Relaxed surfaces of TiGe23N32 (C2/m)

Miller indices refer to the conventional cell with roughly a = 11.6 Å, b = 11.6 Å, c = 10.0 Å, beta = 125.3°. A slab's termination, or an adsorbate's site, needn't be the most stable one. Unless it was free, the lattice is the bulk crystal's, which may come from another functional.

A (001) slab (46 Ge, 64 N and 2 Ti atoms), relaxed in r2SCAN with the first 46 atoms held:
112
Lattice="8.2271 0 0 0.0139 8.2271 0 0 0 30.1934" pbc="T T F"
N 4.057 0.06 12.416
N 2.135 1.982 12.424
N 8.174 4.17 12.416
N 6.256 6.095 12.424
Ge 4.12 2.048 12.489
N 4.189 4.045 12.511
Ge 6.186 4.111 12.489
Ge 0.019 6.161 12.49
Ge 2.08 8.219 12.49
N 6.106 2.124 12.568
N 2.011 6.227 12.554
N 0.088 8.153 12.555
Ge 1.025 3.072 13.518
Ge 5.167 7.208 13.518
N 4.189 2.062 14.49
N 6.172 4.042 14.49
Ti 4.134 4.1 14.548
N 0.093 6.232 14.48
Ge 2.082 6.156 14.539
N 2.009 8.144 14.48
Ge 0.028 8.213 14.548
N 6.26 0.055 14.616
Ge 6.187 2.043 14.557
N 8.176 1.967 14.616
N 2.097 4.158 14.606
N 4.08 6.137 14.606
Ge 3.102 0.991 15.578
Ge 7.244 5.127 15.578
N 8.181 0.046 16.541
N 6.258 1.972 16.541
N 2.162 6.075 16.528
Ge 0.023 2.038 16.605
Ge 2.083 4.088 16.607
N 4.08 4.154 16.584
Ge 4.149 6.151 16.607
Ge 6.203 8.208 16.605
N 2.013 2.104 16.672
N 0.095 4.029 16.68
N 6.134 6.217 16.672
N 4.212 8.139 16.68
Ge 1.062 7.177 17.634
Ge 5.168 3.064 17.653
N 0.091 2.106 18.59
N 2.015 4.027 18.6
N 4.21 6.219 18.6
N 6.135 8.139 18.59
Ge 3.096 1.024 7.258
Ge 7.211 5.132 7.258
N 8.143 0.084 8.274
N 6.271 1.959 8.276
N 4.037 4.198 8.276
N 2.165 6.072 8.274
N 1.971 2.144 8.418
N 0.108 4.01 8.414
N 6.094 6.259 8.418
N 4.231 8.126 8.414
Ge 6.239 0.055 8.513
Ge 8.176 1.988 8.513
Ge 2.131 4.166 8.509
Ge 4.071 6.103 8.509
Ge 5.154 3.078 9.327
Ge 1.047 7.192 9.324
Ge 4.112 0.001 10.428
Ge 2.074 2.041 10.431
N 0.076 2.116 10.421
N 1.999 4.038 10.413
Ge 0.006 4.115 10.428
N 4.199 6.235 10.413
Ge 6.197 6.156 10.431
N 6.124 8.155 10.421
N 2.13 0.059 10.475
N 4.057 1.979 10.473
N 6.255 4.174 10.473
N 8.179 6.097 10.475
Ge 7.206 1.022 11.492
Ge 3.1 5.136 11.471
N 2.134 0.049 18.747
Ge 2.075 2.031 18.675
N 4.061 1.957 18.739
Ge 0.034 4.109 18.686
N 6.277 4.17 18.739
N 8.188 6.093 18.747
Ge 6.207 6.156 18.675
Ge 4.132 8.2 18.686
Ge 7.245 0.984 19.629
Ge 3.112 5.123 19.622
N 4.025 0.058 20.74
N 2.161 1.962 20.739
Ge 4.149 2.047 20.71
N 6.161 2.07 20.652
N 4.188 4.046 20.682
Ge 6.187 4.081 20.71
N 8.176 4.202 20.74
N 6.275 6.069 20.739
N 2.048 6.189 20.692
Ge 0.03 6.212 20.76
N 0.063 8.178 20.761
Ge 2.029 8.207 20.76
Ge 1.076 3.108 21.852
Ge 5.131 7.156 21.852
Ge 6.353 1.877 22.521
Ge 4.05 4.185 22.601
Ge 2.27 5.967 22.581
N 4.518 2.351 22.712
N 5.883 3.713 22.712
N 6.218 0.013 22.844
N 8.218 2.009 22.844
N 0.479 6.511 22.78
N 1.73 7.759 22.78
Ti 8.106 0.121 22.892
N 2.207 4.141 22.895
N 4.096 6.027 22.895

A (20-1) slab (46 Ge, 64 N and 2 Ti atoms), relaxed in r2SCAN:
112
Lattice="10.0795 0 0 -3.3531 9.5055 0 0 0 26.5198" pbc="T T F"
N 3.604 0.78 7.349
N 4.812 3.956 7.379
N 1.56 5.711 7.359
N 3.515 8.612 7.353
Ge 3.171 5.025 7.709
Ge 1.885 9.253 7.701
Ge 4.193 2.363 8.079
N 5.677 1.298 8.84
N 2.716 3.438 8.786
N -1.05 6.016 8.831
Ge 0.786 6.437 8.831
Ge 4.28 7.833 8.796
N 6.115 8.238 8.838
N 0.969 1.07 8.87
N 7.456 3.668 8.858
N 4.259 5.941 8.939
Ge 2.656 0.134 8.99
Ge 5.768 4.617 8.981
N 0.824 8.343 8.962
Ge 7.343 1.929 9.144
Ge 1.065 2.809 9.137
Ge -2.508 7.122 9.187
Ge -1.637 4.723 10.14
Ge 10.059 0.017 10.15
N 6.763 5.821 10.246
N -1.697 8.414 10.247
N 3.419 1.082 10.394
N 8.458 1.144 10.365
N -0.04 3.596 10.364
N 5.051 3.648 10.443
Ge 4.994 0.061 10.484
Ti 3.449 4.596 10.479
N 1.713 5.87 10.452
N 3.301 8.412 10.451
N -0.844 5.827 11.742
Ge 2.532 7.111 11.744
N 5.906 8.419 11.734
N 0.707 1.135 11.757
Ge -0.819 2.368 11.812
N 7.726 3.585 11.763
Ge 0.848 4.794 11.792
Ge 5.867 6.529 11.812
Ge -0.79 7.716 11.803
Ge 4.219 9.456 11.808
N 5.919 1.082 11.861
Ge 2.519 1.707 11.871
Ge 5.943 2.969 11.884
N 2.497 3.595 11.872
N 4.1 5.929 11.874
N 0.988 8.334 11.871
N 8.475 1.122 13.113
N -0.046 3.621 13.107
Ge 8.391 4.782 13.164
N 1.75 5.886 13.187
N 3.339 8.341 13.195
Ge -3.319 9.454 13.17
Ge 3.363 4.78 13.35
N 6.785 5.893 13.324
N -1.706 8.348 13.333
N 3.443 1.107 13.413
N 5.002 3.606 13.407
Ge 1.733 9.452 13.356
N 0.901 1.134 14.648
Ge 7.534 1.759 14.636
Ge 0.878 3.021 14.649
N -0.943 5.9 14.649
N 6.024 8.305 14.646
Ge 4.217 2.361 14.708
N 7.558 3.646 14.659
Ge 5.905 4.778 14.712
Ge 0.834 6.518 14.716
Ge 4.257 7.705 14.707
Ge -0.803 9.44 14.728
N 5.751 1.144 14.757
N 2.691 3.594 14.763
N 4.218 5.815 14.786
Ge -2.487 7.123 14.776
N 0.888 8.407 14.778
Ti 10.028 0.132 16.041
Ge -1.596 4.668 16.036
N 8.426 1.081 16.077
N -0.022 3.646 16.126
N 6.823 5.822 16.069
N -1.669 8.364 16.068
N 3.437 1.132 16.156
N 5.019 3.584 16.155
N 1.741 5.82 16.273
N 3.361 8.413 16.274
Ge 5.034 0.006 16.38
Ge 3.418 4.712 16.369
Ge 2.553 7.112 17.333
Ge 2.332 1.92 17.383
Ge 6.134 2.799 17.376
Ge 7.709 0.111 17.539
Ge 0.741 4.595 17.529
N 2.429 3.658 17.649
N -0.78 5.891 17.557
N 5.865 8.293 17.581
N 6.021 1.06 17.662
N 0.681 1.291 17.734
N 7.8 3.431 17.679
N 4.009 5.996 17.682
Ge 5.844 6.401 17.724
Ge -0.742 7.797 17.689
N 1.094 8.218 17.688
Ge -0.796 2.366 18.44
Ge 8.239 4.981 18.819
Ge -3.127 9.209 18.811
N 8.665 0.773 19.141
N -0.207 3.949 19.171
N 6.608 5.622 19.167
N -1.516 8.523 19.161

A (001) slab (46 Ge, 64 N and 2 Ti atoms), relaxed in r2SCAN with the first 46 atoms held:
112
Lattice="8.2271 0 0 0.0139 8.2271 0 0 0 30.2058" pbc="T T F"
N 6.106 2.124 11.619
N 4.189 4.045 11.562
N 2.011 6.227 11.605
N 0.088 8.153 11.605
Ge 1.025 3.072 12.568
Ge 5.167 7.208 12.568
N 4.189 2.062 13.54
N 6.172 4.042 13.54
N 0.093 6.232 13.531
N 2.009 8.144 13.531
Ge 6.187 2.043 13.608
Ti 4.134 4.1 13.598
Ge 2.082 6.156 13.589
Ge 0.028 8.213 13.598
N 6.26 0.055 13.666
N 8.176 1.967 13.666
N 2.097 4.158 13.656
N 4.08 6.137 13.656
Ge 3.102 0.991 14.628
Ge 7.244 5.127 14.628
N 8.181 0.046 15.591
N 6.258 1.972 15.592
N 4.08 4.154 15.635
N 2.162 6.075 15.578
Ge 0.023 2.038 15.656
N 2.013 2.104 15.722
N 0.095 4.029 15.73
Ge 2.083 4.088 15.657
Ge 4.149 6.151 15.657
N 6.134 6.217 15.722
N 4.212 8.139 15.73
Ge 6.203 8.208 15.656
Ge 5.168 3.064 16.703
Ge 1.062 7.177 16.684
N 0.091 2.106 17.641
N 6.135 8.139 17.641
Ge 2.081 2.036 17.712
N 2.015 4.027 17.65
Ge 0.028 4.093 17.712
Ge 6.202 6.149 17.712
N 4.21 6.219 17.65
Ge 4.148 8.206 17.712
N 2.148 0.044 17.774
N 4.071 1.966 17.784
N 6.269 4.159 17.784
N 8.193 6.079 17.774
N 8.152 0.075 7.303
N 6.262 1.969 7.304
N 4.045 4.189 7.303
N 2.155 6.082 7.303
N 1.718 2.397 7.475
N 0.362 3.755 7.47
N 5.841 6.513 7.475
N 4.485 7.872 7.47
Ge 6.308 0.124 7.591
Ge 8.106 1.92 7.591
Ge 2.199 4.236 7.587
Ge 4.002 6.035 7.587
Ge 5.153 3.079 8.313
Ge 1.047 7.192 8.312
N 2.144 0.075 9.45
N 4.04 1.965 9.446
N 6.269 4.19 9.446
N 8.163 6.083 9.45
N 0.047 2.089 9.509
Ge 2.049 2.066 9.47
Ge 0.029 4.091 9.465
N 2.025 4.068 9.501
N 4.17 6.209 9.501
Ge 6.171 6.182 9.47
Ge 4.15 8.205 9.465
N 6.152 8.184 9.509
Ge 7.206 1.023 10.573
Ge 3.098 5.137 10.552
N 4.051 0.066 11.45
N 8.168 4.176 11.45
N 2.138 1.977 11.46
Ge 4.118 2.049 11.517
Ge 6.185 4.112 11.517
N 6.261 6.092 11.46
Ge 0.019 6.161 11.519
Ge 2.08 8.219 11.519
Ge 7.227 1.002 18.697
Ge 3.112 5.124 18.71
N 4.067 0.038 19.709
N 2.152 1.967 19.725
N 8.196 4.16 19.709
N 6.271 6.078 19.725
Ge 4.132 2.024 19.76
N 6.134 2.096 19.76
N 4.211 4.023 19.773
Ge 6.21 4.098 19.76
Ge 0.021 6.142 19.793
N 2.014 6.223 19.795
N 0.087 8.154 19.805
Ge 2.099 8.216 19.793
Ge 1.084 3.097 20.859
Ge 5.142 7.149 20.859
Ge 6.258 1.972 21.648
Ge 4.101 4.133 21.684
Ge 2.162 6.075 21.705
Ti 8.167 0.06 21.774
N 4.257 2.121 21.768
N 6.113 3.974 21.768
N 0.151 6.155 21.813
N 2.086 8.086 21.813
N 6.244 0.034 21.877
N 8.196 1.983 21.877
N 2.205 4.17 21.928
N 4.067 6.029 21.928
Ge 3.244 0.88 22.93
Ge 7.355 4.984 22.93

A (110) slab (46 Ge, 64 N and 2 Ti atoms), relaxed in r2SCAN with the first 49 atoms held:
112
Lattice="8.2271 0 0 4.1065 9.2051 0 0 0 29.5413" pbc="T T F"
Ge 7.194 3.239 11.583
N 2.037 0.026 11.972
N 4.043 4.507 12.02
Ti 0 0 12.05
Ge 2.053 4.603 12.05
N 8.29 4.698 12.081
N 10.296 9.179 12.128
Ge 5.14 5.966 12.517
N 2.121 2.793 12.882
N 8.294 7.268 12.943
Ge 4.112 2.764 12.971
N 4.052 7.409 13.012
Ge 10.282 7.36 12.963
N 6.103 2.736 13.058
Ge 7.216 8.745 13.43
N 10.214 5.551 13.803
Ge 6.174 0.93 13.884
N 8.173 0.862 13.897
N 4.186 1.017 13.926
Ge 8.227 5.525 13.889
N 6.241 5.491 13.98
Ge 1.033 2.314 14.367
N 10.362 8.321 14.704
N 4.181 3.599 14.78
Ge 6.172 3.686 14.809
N 8.163 3.783 14.838
Ge 4.121 8.285 14.807
N 6.106 8.256 14.896
Ge 3.087 5.067 15.269
N 6.102 1.874 15.635
Ge 4.12 1.844 15.727
Ge 6.174 6.447 15.727
N 8.165 6.36 15.692
N 2.139 1.815 15.819
N 4.182 6.534 15.762
Ge 9.261 7.827 16.185
Ge 2.069 0.003 16.645
N 6.242 4.638 16.559
Ge 8.226 4.609 16.647
N 4.184 9.111 16.617
N 4.06 0.09 16.675
N 10.213 4.573 16.751
Ge 7.208 1.375 17.088
N 4.055 2.672 17.528
N 6.107 7.403 17.474
Ge 2.067 2.759 17.57
N 8.296 2.827 17.557
Ge 4.12 7.369 17.565
N 10.361 7.343 17.652
N 5.822 4.421 7.522
N 10.297 5.284 7.622
Ge 2.705 1.452 7.723
Ge 3.914 4.578 7.695
N 10.229 6.673 8.045
N 8.237 2.676 8.305
N 3.678 2.888 8.372
Ge 6.365 2.864 8.448
N 6.484 7.28 8.376
Ge 8.381 7.131 8.511
Ge 9.294 4.114 8.877
N 6.244 1.059 9.064
Ge 6.152 5.546 9.185
N 4.195 5.486 9.335
N 1.892 0.871 9.415
Ge 8.144 1.045 9.37
N 8.135 5.476 9.375
Ge 11.265 6.879 9.723
Ge 6.167 8.259 10.035
N 6.078 3.727 10.133
N 8.311 8.216 10.079
N 4.115 8.373 10.054
Ge 4.092 3.653 10.236
N 2.115 3.645 10.377
Ge 5.203 0.516 10.584
N 6.229 6.504 11.02
N 8.259 1.8 11.129
N 4.055 1.921 11.131
Ge 2.071 1.809 11.15
Ge 8.183 6.427 11.171
N 10.193 6.407 11.234
Ge 5.103 4.187 17.967
Ge 4.126 0.907 18.443
N 2.15 0.96 18.404
N 8.336 5.466 18.446
N 6.103 0.891 18.492
N 4.023 5.609 18.474
Ge 10.312 5.558 18.452
Ge 7.238 6.922 18.849
N 2.059 3.756 19.374
N 8.301 8.373 19.38
N 6.236 3.644 19.463
N 4.019 8.172 19.46
Ge 10.295 8.322 19.452
Ti 8.324 3.581 19.622
Ge 1.055 0.451 19.913
Ge 6.281 1.732 20.173
N 4.256 1.838 20.296
N 8.172 1.858 20.287
N 6.125 6.57 20.314
N 10.311 6.502 20.395
Ge 3.463 3.422 20.456
Ge 3.979 6.64 20.827
Ge 6.15 4.84 20.89
N 5.986 0.139 21.121
Ge 8.217 9.2 21.144
N 2.233 0.166 21.32
N 4.316 4.719 21.325
N 7.973 4.661 21.363
Ge 8.846 6.227 21.52
Ge 6.127 7.671 21.986
N 8.015 7.611 22.296
N 4.485 7.246 22.474
